Relaxed structures: Zn(0001) on Ta-ended Ta2N(10−11) (ε-Fe2N structure)

The metal film is strained to fit the substrate, and the learned potential PET-MAD placed it. DFT then relaxed the substrate's upper half and the film's two nearest planes, with the rest of the film rigid.

The substrate's slab alone (18 N and 36 Ta atoms), relaxed in r2SCAN+rVV10:
54
Lattice="1.9307 -4.9132 0 12.5026 4.9132 0 0 0 29.3056" pbc="T T F"
N 4.612 -3.585 5.5
N 9.898 1.328 5.5
Ta 4.726 1.009 5.64
Ta 11.942 1.009 5.64
Ta 2.559 -3.684 5.957
N 6.355 -0.297 6.042
N 13.572 -0.297 6.042
Ta 7.845 1.229 5.957
Ta 4.801 -1.769 6.505
Ta 10.087 3.144 6.505
N 2.665 -1.759 6.614
N 9.882 -1.759 6.614
Ta 7.747 -1.654 6.89
Ta 13.033 3.26 6.89
Ta 2.764 0.173 7.452
Ta 9.98 0.173 7.452
Ta 5.882 0.456 8.083
Ta 13.099 0.456 8.083
Ta 2.876 -2.638 8.646
Ta 8.162 2.275 8.646
N 7.955 -2.501 8.883
N 13.241 2.412 8.883
Ta 5.829 -2.422 9.107
Ta 11.115 2.491 9.107
N 2.437 0.958 9.438
N 9.654 0.958 9.438
Ta 0.966 -0.565 9.728
Ta 8.183 -0.565 9.728
N 6.045 -0.46 9.996
N 11.331 4.453 9.996
Ta 3.891 -0.363 10.254
Ta 11.107 -0.362 10.254
Ta 6.244 1.519 10.885
Ta 13.461 1.519 10.885
Ta 3.922 -3.175 11.349
Ta 9.208 1.739 11.349
Ta 6.254 -1.323 11.917
Ta 11.54 3.59 11.917
N 4.108 -1.213 12.209
N 11.325 -1.213 12.209
Ta 1.967 -1.099 12.579
Ta 9.183 -1.099 12.579
N 5.798 2.256 12.879
N 13.014 2.256 12.879
Ta 4.307 0.779 13.057
Ta 11.524 0.779 13.057
N 2.212 0.842 13.412
N 9.429 0.842 13.412
Ta 2.079 -3.953 13.543
Ta 7.365 0.961 13.543
Ta 4.386 -2.135 14.043
Ta 9.672 2.778 14.043
Ta 6.996 -1.625 14.544
Ta 12.282 3.289 14.544

The strained film alone (48 Zn atoms), relaxed in r2SCAN+rVV10:
48
Lattice="1.9307 -4.9132 0 12.5026 4.9132 0 0 0 29.3056" pbc="T T F"
Zn 2.993 -3.452 16.909
Zn 7.16 -1.814 16.909
Zn 4.594 -1.405 16.909
Zn 2.028 -0.996 16.909
Zn 11.328 -0.177 16.909
Zn 8.762 0.233 16.909
Zn 6.195 0.642 16.909
Zn 3.629 1.051 16.909
Zn 12.929 1.87 16.909
Zn 10.363 2.28 16.909
Zn 7.796 2.689 16.909
Zn 11.964 4.327 16.909
Zn 4.387 -2.905 19.26
Zn 1.82 -2.495 19.26
Zn 8.554 -1.267 19.26
Zn 5.988 -0.858 19.261
Zn 3.421 -0.448 19.26
Zn 0.855 -0.039 19.26
Zn 12.722 0.371 19.26
Zn 10.155 0.78 19.26
Zn 7.589 1.19 19.26
Zn 5.022 1.599 19.26
Zn 11.756 2.827 19.26
Zn 9.19 3.237 19.26
Zn 2.999 -3.449 21.574
Zn 7.166 -1.811 21.574
Zn 4.6 -1.402 21.574
Zn 2.033 -0.993 21.574
Zn 11.334 -0.174 21.574
Zn 8.767 0.236 21.574
Zn 6.201 0.645 21.574
Zn 3.634 1.055 21.574
Zn 12.935 1.874 21.574
Zn 10.368 2.283 21.574
Zn 7.802 2.692 21.574
Zn 11.969 4.33 21.574
Zn 4.388 -2.903 23.945
Zn 1.821 -2.494 23.945
Zn 8.555 -1.265 23.945
Zn 5.989 -0.856 23.945
Zn 3.422 -0.447 23.945
Zn 0.856 -0.037 23.945
Zn 12.723 0.372 23.945
Zn 10.156 0.782 23.945
Zn 7.59 1.191 23.945
Zn 5.023 1.601 23.945
Zn 11.757 2.829 23.945
Zn 9.191 3.238 23.945
